Relaxed structures: amorphous Ge23In12S65

A learned potential made each cell by melting and quenching, and DFT then relaxed it at 0 K.

A cell of the glass, with its volume free (Ge23In12S65), relaxed in r2SCAN+rVV10:
100
Lattice="13.7283 0 0 0 13.7283 0 0 0 13.7283" pbc="T T T"
S 1.478 7.193 0.263
S 11.689 6.07 0.374
S 4.814 8.248 0.443
S 9.031 8.572 0.79
S 1.881 0.387 0.912
Ge 11.241 8.186 0.852
Ge 1.36 11.955 0.982
In 6.105 6.094 1.22
S 9.278 12.355 1.203
S 10.583 2.386 1.464
S 4.164 4.622 1.661
Ge 7.172 12.698 1.869
In 10.355 4.838 1.993
In 2.826 8.509 1.966
S 13.115 12.049 1.995
S 6.862 1.196 2.12
S 2.945 10.958 2.125
Ge 8.777 2.09 2.724
S 7.944 4.268 2.737
S 12.316 8.322 2.874
S 6.841 7.564 3.1
S 0.056 2.501 3.288
Ge 12.812 10.406 3.452
S 6.237 11.547 3.493
S 3.06 6.834 3.841
S 10.919 5.154 4.45
In 11.62 2.71 4.515
Ge 5.268 7.03 4.52
S 11.281 11.623 4.508
S 9.49 1.379 4.686
S 0.907 10.118 4.807
S 2.059 0.104 4.909
In 8.378 5.226 5.098
S 5.516 1.135 5.158
Ge 1.058 2.148 5.204
S 9.097 9.119 5.209
Ge 6.938 12.696 5.399
S 5.861 5.3 5.704
S 2.769 3.431 5.855
S 4.964 8.765 5.878
In 2.365 7.793 6.136
Ge 3.814 0.108 6.248
Ge 10.638 10.392 6.242
S 8.922 7.461 6.433
S 13.019 2.118 6.6
S 0.363 6.236 6.554
S 4.903 11.847 6.603
Ge 0.129 10.416 6.906
S 8.485 3.649 7.151
S 13.635 12.625 7.171
In 6.565 1.998 7.256
S 12.115 9.09 7.289
Ge 1.791 4.765 7.383
In 6.667 7.933 7.555
S 9.97 12.034 7.607
S 1.959 9.626 7.912
S 3.446 6.212 7.998
S 7.537 10.152 8.282
S 3.591 0.516 8.423
S 11.213 5.215 8.463
S 7.324 0.069 8.62
Ge 11.873 12.691 8.55
Ge 5.372 12.841 8.686
S 5.344 3.386 8.869
Ge 7.225 4.5 8.918
In 12.665 3.266 9.035
S 11.207 1.018 9.197
S 1.344 3.761 9.29
In 1.75 7.39 9.416
S 6.889 6.555 9.536
S 12.412 11.316 10.241
Ge 7.181 10.451 10.424
Ge 10.301 5.044 10.46
S 13.351 7.223 10.467
S 5.17 11.55 10.474
S 8.526 3.715 10.575
S 0.785 0.613 10.789
S 10.119 7.218 11.091
S 2.964 8.82 11.152
S 9.015 11.442 11.233
S 4.034 1.202 11.587
S 11.8 3.679 11.565
In 10.644 1.404 11.711
S 4.059 5.497 11.724
Ge 13.31 12.714 11.723
S 6.702 8.739 11.769
In 0.314 8.746 12.249
S 8.293 1.076 12.293
S 1.249 11.337 12.529
Ge 2.03 1.212 12.56
Ge 8.467 7.523 12.575
Ge 3.384 7.335 12.715
Ge 8.252 12.695 12.928
S 5.055 2.201 13.048
S 1.585 3.332 13.119
S 7.623 5.557 13.113
S 11.967 9.685 13.191
S 11.915 13.542 13.164
Ge 3.714 3.963 13.347
S 6.167 12.257 13.651

A cell of the glass, with its volume free (Ge23In12S65), relaxed in r2SCAN+rVV10:
100
Lattice="13.8323 0 0 0 13.8323 0 0 0 13.8323" pbc="T T T"
S 3.6 5.006 0.157
Ge 8.353 8.202 0.16
S 7.233 10.137 0.201
In 2 3.176 0.527
In 0.236 9.318 0.763
S 13.405 3.666 0.963
S 10.267 8.946 0.981
Ge 9.177 10.902 1.059
S 7.325 6.531 1.236
S 7.308 0.299 1.457
S 1.8 10.923 1.899
S 10.897 1.261 2.141
S 12.127 11.744 2.082
S 3.95 13.317 2.24
Ge 9.153 0.078 2.741
S 10.879 5.723 2.811
S 12.964 8.751 2.922
S 5.237 9.01 2.905
Ge 5.841 0.217 3.123
S 0.523 0.3 3.052
S 2.483 2.935 3.062
Ge 0.252 11.903 3.095
Ge 6.743 7.404 3.203
S 9.092 11.685 3.152
Ge 2.627 0.74 3.503
In 13.779 3.293 3.463
Ge 12.765 6.702 3.599
S 5.716 2.367 3.678
S 0.723 5.621 4.004
S 6.277 5.439 4.162
S 8.496 8.385 4.189
Ge 9.87 6.697 4.543
S 9.085 1.09 4.772
S 11.873 2.762 4.892
S 6.203 12.696 4.871
Ge 4.416 9.105 4.974
S 2.923 10.68 5.179
S 13.531 11.347 5.266
S 3.314 7.223 5.433
S 11.685 7.674 5.567
S 3.142 0.599 5.667
Ge 4.709 2.204 5.668
Ge 4.889 5.754 5.896
Ge 7.465 0.269 6.026
S 12.724 13.099 6.011
S 9.351 5.321 6.229
S 3.569 4.001 6.273
S 6.101 9.465 6.402
Ge 12.476 3.004 6.988
S 10.332 10.041 7.029
S 6.292 1.824 7.159
Ge 11.122 6.194 7.278
S 0.572 2.241 7.621
In 2.968 10.59 7.646
In 10.782 12.359 7.568
S 12.91 5.063 7.797
S 6.027 6.082 7.789
S 10.483 2.275 7.859
S 8.361 13.194 7.852
Ge 5.441 8.198 8.122
In 0.37 13.706 8.342
S 4.725 12.3 8.513
S 0.746 11.227 8.576
S 3.371 8.445 8.789
In 9.418 9.28 9.157
S 10.605 7.045 9.278
In 6.989 11.504 9.309
S 6.861 8.956 9.65
S 11.96 13.378 9.666
S 2.276 0.715 9.813
Ge 11.005 1.587 9.907
S 0.096 8.299 9.923
S 8.413 4.272 10.232
Ge 3.681 13.03 10.439
S 4.373 3.63 10.485
S 9.071 11.248 10.613
S 12.192 3.084 11.014
S 1.372 5.1 10.997
In 1.142 10.274 11.013
S 9.194 0.896 11.131
S 5.592 0.189 11.228
In 10.683 5.279 11.42
S 4.793 6.954 11.434
In 6.718 5.506 11.712
Ge 0.351 7.002 11.678
Ge 3.424 5.244 11.814
S 3.219 11.365 11.816
Ge 8.497 2.826 11.942
Ge 4.736 2.084 12.032
S 8.651 7.153 12.05
S 12.872 10.478 12.64
S 12.338 6.535 12.803
S 13.196 0.208 12.926
S 1.755 8.113 13.037
S 6.558 3.132 13.12
S 3.09 1.285 13.228
S 9.79 3.798 13.479
S 9.954 12.465 13.499
In 11.728 2.07 13.695
Ge 12.182 12.31 13.762

A cell of the glass, with its volume free (Ge23In12S65), relaxed in r2SCAN+rVV10:
100
Lattice="13.7567 0 0 0 13.7567 0 0 0 13.7567" pbc="T T T"
S 3.336 7.589 0.033
Ge 8.564 13.254 0
In 0.913 7.33 0.101
In 2.125 11.267 0.387
Ge 8.467 8.075 0.633
S 2.831 3.404 0.751
In 4.701 13.489 0.805
S 8.185 2.721 0.915
S 6.3 8.572 0.852
In 12.033 8.983 0.933
S 1.919 0.003 0.974
Ge 7.205 4.742 1.037
S 12.378 12.055 1.303
Ge 6.307 10.712 1.433
S 0.68 9.592 1.484
S 9.759 9.61 1.537
S 8.853 6.124 1.631
S 12.774 6.642 1.816
S 4.208 11.287 2.042
In 11.925 0.485 2.44
Ge 4.287 2.957 2.431
S 11.083 3.887 2.382
S 5.502 4.889 2.458
S 5.503 1.148 2.671
Ge 9.304 2.622 2.885
S 7.586 11.538 2.99
S 9.638 0.513 3.32
S 0.028 1.752 3.405
S 2.131 7.375 3.782
Ge 13.638 6.986 3.86
Ge 12.475 3.407 4.057
S 6.934 7.74 4.106
S 3.125 3.235 4.346
S 8.007 3.532 4.424
S 2.319 9.294 4.426
S 12.328 8.567 4.657
S 13.713 5.021 4.933
In 7.368 10.013 5.016
S 2.652 13.276 5.038
S 12.164 13.161 5.499
Ge 3.613 1.452 5.626
S 11.372 2.728 5.891
S 5.853 1.367 6.007
Ge 9.56 3.971 5.981
S 9.775 6.193 5.973
Ge 7.6 6.787 5.965
S 9.899 10.372 6.017
S 5.823 11.535 6.228
In 0.716 12.803 6.537
S 6.164 5.174 6.596
Ge 2.117 8.899 6.643
Ge 10.651 12.315 6.827
In 12.797 8.454 7.096
S 1.074 7.044 7.156
S 7.248 8.437 7.413
S 8.839 13.626 7.401
S 4.12 8.796 7.54
S 0.724 10.452 7.56
S 3.108 2.07 7.74
Ge 6.998 12.25 7.874
S 8.977 3.213 7.991
Ge 5.239 1.538 8.133
In 9.386 9.239 8.285
Ge 7.179 4.416 8.429
S 0.738 0.383 8.637
S 11.512 11.692 8.848
S 3.533 5.325 9.018
S 11.354 8.063 9.057
Ge 3.617 7.557 9.324
S 5.662 13.381 9.252
S 7.932 10.992 9.543
S 13.506 4.769 9.628
S 7.765 6.243 9.598
S 6.016 3.003 9.655
Ge 12.788 13.412 9.741
S 11.171 1.22 9.912
In 9.384 13.097 10.097
S 1.789 8.158 10.441
S 5.177 8.182 10.803
S 3.333 4.801 10.98
Ge 1.17 4.19 11.227
In 12.35 6.089 11.386
S 1.087 1.967 11.562
S 13.519 12.433 11.623
S 8.033 0.845 11.729
Ge 8.291 5.868 11.703
Ge 3.362 8.801 11.94
S 3.279 11.006 12.016
In 10.056 2.231 12.107
S 10.215 4.741 12.161
S 8.962 7.941 12.185
S 12.803 8.359 12.331
S 10.072 11.878 12.327
S 4.44 0.901 12.388
S 6.479 5.103 12.712
S 0.192 4.937 13.107
Ge 11.913 12.9 13.089
Ge 2.535 1.579 13.214
S 6.617 11.973 13.332
S 11.817 1.329 13.631

A cell of the glass, with its volume free (Ge23In12S65), relaxed in r2SCAN+rVV10:
100
Lattice="13.8122 0 0 0 13.8122 0 0 0 13.8122" pbc="T T T"
Ge 5.388 2.946 0.08
S 11.994 4.243 0.064
S 3.04 9.004 0.174
S 5.555 5.169 0.322
S 3.224 2.541 0.506
S 12.373 7.758 0.498
In 12.665 12.908 0.486
S 10.503 0.871 0.821
S 0.181 1.321 0.812
S 8.767 6.928 0.852
S 0.679 11.272 1.043
S 3.845 12.874 0.958
S 1.395 5.063 1.149
Ge 13.205 5.887 1.247
Ge 12.158 2.363 1.31
S 5.999 10.35 1.69
S 6.183 1.722 1.81
Ge 4.046 1.041 1.924
S 9.355 10.026 2.384
In 11.246 8.235 2.69
Ge 4.538 11.698 2.705
Ge 8.246 6.2 2.913
Ge 10.771 0.543 3.11
S 8.106 4.042 3.052
S 12.256 12.704 3.198
S 12.259 5.74 3.298
Ge 7.303 9.509 3.273
S 4.188 4.664 3.406
S 6.417 7.411 3.449
S 11.623 2.573 3.473
S 13.249 9.431 3.57
S 2.633 10.882 3.562
S 2.934 1.13 3.867
S 5.908 12.852 3.997
In 10.308 11.475 4.315
S 9.103 13.682 4.332
S 9.697 7.01 4.459
In 6.184 3.788 4.619
S 1.826 7.231 4.68
Ge 2.814 5.124 4.994
Ge 13.697 6.049 4.994
S 0.854 4.039 5.074
Ge 4.509 0.273 5.2
S 7.337 10.145 5.402
Ge 12.948 9.377 5.718
Ge 2.806 10.855 5.764
In 7.741 7.745 6.003
S 5.88 1.796 6.082
S 4.164 9.055 6.278
S 11.01 10.264 6.351
S 11.044 4.156 6.52
S 6.874 5.427 6.526
S 12.639 7.232 6.536
S 0.79 10.588 6.761
S 3.509 12.756 6.761
S 3.671 5.501 7.014
Ge 2.747 7.509 6.964
In 9.025 4.874 7.67
S 10.488 0.326 7.851
S 13.771 0.987 8.14
In 11.808 2.558 8.146
S 9.135 7.402 8.268
S 3.389 2.043 8.409
S 0.548 4.418 8.54
S 8.221 11.009 8.515
S 1.619 7.872 8.807
S 6.085 13.796 8.769
In 8.393 0.688 9.129
Ge 1.35 2.411 9.083
S 4.739 10.305 9.255
S 8.088 3.249 9.379
S 11.58 10.825 9.646
Ge 6.368 11.775 9.581
Ge 1.677 5.838 9.892
In 11.635 13.762 10.09
Ge 9.463 11.022 10.332
S 3.773 5.464 10.469
Ge 8.975 7.349 10.55
In 4.024 2.998 10.608
S 11.745 2.497 10.699
S 10.754 6.141 10.969
In 9.719 3.879 11.201
S 9.323 13.14 11.215
S 1.638 2.174 11.359
S 7.126 6.353 11.353
Ge 4.485 10.577 11.459
S 0.35 6.167 11.592
S 0.192 9.369 11.644
S 13.42 13.024 11.648
S 8.902 9.311 11.664
Ge 12.5 10.96 11.721
S 6.351 11.781 11.824
S 2.728 11.854 11.814
S 5.865 2.073 11.92
S 4.173 8.541 12.336
In 0.628 3.998 12.774
Ge 1.56 10.419 13.086
S 8.662 3.521 13.392
Ge 7.623 5.454 13.367
S 11.11 11.068 13.406

A cell of the glass, with its volume free (Ge23In12S65), relaxed in r2SCAN+rVV10:
100
Lattice="13.7494 0 0 0 13.7494 0 0 0 13.7494" pbc="T T T"
Ge 6.312 7.113 0.044
S 11.143 0.927 0.231
S 2.616 11.019 0.329
S 2.925 0.969 0.384
Ge 1.205 4.497 0.41
Ge 9.772 2.711 0.524
S 0.526 6.618 0.658
S 8.351 6.702 0.806
S 7.723 1.842 1.059
S 10.368 8.685 1.752
S 5.832 12.194 1.785
S 5.158 7.501 1.919
S 10.802 3.732 2.156
In 1.42 11.321 2.433
In 8.273 12.311 2.389
In 10.464 6.133 2.536
S 1.362 3.991 2.66
In 7.481 8.023 2.772
S 10.965 12.028 2.813
S 8.234 1.152 2.944
Ge 0.549 6.158 2.855
S 13.715 9.386 2.935
S 5.58 4.078 3.106
Ge 11.6 9.899 3.154
S 3.774 0.894 3.63
Ge 4.747 12.661 3.639
S 7.67 10.262 3.945
S 0.729 13.222 3.899
S 12.462 6.242 4.025
S 2.144 7.194 3.967
In 3.49 5.153 4.051
S 3.468 10.877 4.12
In 6.014 1.775 4.234
S 11.406 1.538 4.368
S 8.786 6.657 4.473
In 12.155 13.011 4.857
In 6.932 5.123 4.958
S 11.165 9.339 5.282
S 6.228 13.099 5.378
Ge 9.079 9.946 5.706
S 5.189 6.704 5.816
In 1.828 11.935 5.808
Ge 11.426 2.311 6.402
S 6.818 3.097 6.403
S 2.834 4.089 6.371
S 10.356 4.297 6.523
S 0.775 9.871 6.619
S 8.849 11.779 6.964
S 13.09 6.794 7.092
S 8.082 8.564 7.14
S 13.489 2.299 7.195
S 12.29 12.678 7.296
Ge 4.942 12.854 7.307
S 2.893 13.576 7.301
In 0.452 4.635 7.398
Ge 3.995 5.72 7.425
Ge 8.825 3.042 7.542
S 9.85 1.11 7.553
S 5.149 10.657 7.578
S 2.768 7.475 7.944
Ge 7.354 10.498 8.043
Ge 13.126 10.757 8.066
S 11.439 9.414 8.743
S 5.979 0.405 8.804
Ge 12.495 7.453 9.122
S 4.859 4.681 9.199
S 8.195 3.744 9.535
S 6.636 7.627 9.555
S 1.336 4.669 9.828
S 0.625 11.475 9.796
Ge 1.95 6.845 9.923
S 11.704 2.2 10.229
S 11.224 6.014 10.196
S 7.567 11.039 10.194
S 2.609 1.734 10.449
Ge 4.524 0.563 10.518
S 0.318 8.107 10.587
Ge 5.202 6.353 10.655
Ge 9.669 2.649 10.842
S 11.026 12.281 10.944
In 12.795 4.314 11.044
Ge 7.459 9.009 11.118
S 3.963 12.32 11.349
S 8.501 0.795 11.355
S 3.43 7.421 11.461
S 9.456 8.239 11.565
Ge 13.106 11.75 11.606
S 5.558 1.955 11.95
S 6.215 5.393 12.377
Ge 3.416 2.362 12.466
S 0.326 13.514 12.538
S 9.569 4.092 12.561
Ge 9.988 13.439 12.555
S 6.106 9.154 12.883
Ge 2.44 12.893 12.933
In 10.454 9.894 13.06
S 12.888 10.148 13.128
S 13.519 3.217 13.159
S 3.234 4.438 13.24
S 8.8 11.798 13.614

A cell of the glass, with its volume free (Ge23In12S65), relaxed in r2SCAN+rVV10:
100
Lattice="13.8697 0 0 0 13.8697 0 0 0 13.8697" pbc="T T T"
In 11.708 9.112 0.133
S 0.156 12.254 0.077
S 13.214 4.371 0.171
S 8.066 4.726 0.203
S 5.661 7.387 0.201
S 0.027 8.067 0.535
In 8.501 2.365 1.107
S 9.355 13.403 1.051
S 3.346 13.317 1.18
In 11.749 0.768 1.503
S 6.201 1.479 1.478
Ge 13.388 6.163 1.528
Ge 3.928 6.454 1.477
Ge 6.919 5.86 1.582
S 7.495 10.29 1.614
Ge 8.965 8.589 1.778
S 10.507 2.664 2.447
S 3.057 8.262 2.391
S 10.861 9.575 2.512
S 0.068 1.807 2.813
S 5.167 5.105 2.756
S 1.2 5.318 2.781
In 9.911 11.887 2.919
S 11.629 6.17 2.957
In 1.869 0.07 3.071
S 8.018 7.085 3.121
S 12.239 12.722 3.128
S 5.307 12.3 3.291
Ge 6.882 10.751 3.75
Ge 1.856 7.119 3.923
S 1.475 11.716 4.097
S 0.242 8.57 4.491
Ge 5.516 0.174 4.615
S 7.106 1.76 4.586
S 5.85 8.996 4.631
In 12.603 0.819 4.701
S 3.515 1.252 4.672
Ge 12.333 7.265 4.796
S 8.49 11.708 4.899
S 9.835 3.994 5.338
S 10.563 8.564 5.348
S 3.028 6.181 5.513
S 4.466 10.11 5.769
S 10.537 0.374 5.977
Ge 0.82 12.165 6.129
S 12.856 5.96 6.533
S 0.444 0.473 6.572
Ge 6.573 1.979 6.773
Ge 9.978 2.29 6.806
S 5.676 13.677 6.85
In 3.71 8.101 6.937
S 5.052 3.537 7.029
Ge 10.934 4.983 6.996
S 13.045 10.976 7.006
In 3.11 0.48 7.154
Ge 10.031 8.381 7.497
S 2.57 11.808 7.546
S 8.234 9.713 7.584
S 9.29 6.245 7.978
S 5.811 7.23 8.068
S 8.236 2.116 8.201
S 11.45 3.212 8.219
S 1.59 8.144 8.342
In 0.732 10.513 8.849
In 5.007 4.992 9.087
S 11.5 8.724 9.089
Ge 6.987 8.872 9.241
S 2.678 1.629 9.295
S 2.532 4.857 9.387
S 5.88 0.174 9.796
S 5.547 10.5 9.825
Ge 1.983 6.802 10.152
S 8.854 12.174 10.331
In 10.108 7.102 10.373
S 13.281 13.429 10.39
S 13.643 3.244 10.59
Ge 3.918 0.559 10.771
Ge 6.704 12.208 10.76
S 13.761 6.806 11.018
S 7.938 8.14 11.058
S 0.649 10.126 11.236
S 6.061 4.878 11.312
S 3.636 7.849 11.274
S 2.936 12.553 11.507
S 10.711 5.183 11.738
Ge 13.399 1.356 11.751
Ge 12.911 4.928 11.882
Ge 13.251 11.776 11.927
S 8.176 1.662 12.42
Ge 4.623 6.145 12.358
S 11.228 10.962 12.355
In 9.516 13.283 12.445
S 4.446 1.896 12.458
S 11.485 1.225 12.869
S 6.308 12.447 12.967
S 1.273 1.609 13.081
Ge 6.244 0.841 13.245
Ge 1.996 13.395 13.36
S 3.04 5.252 13.682
S 9.651 7.721 13.759
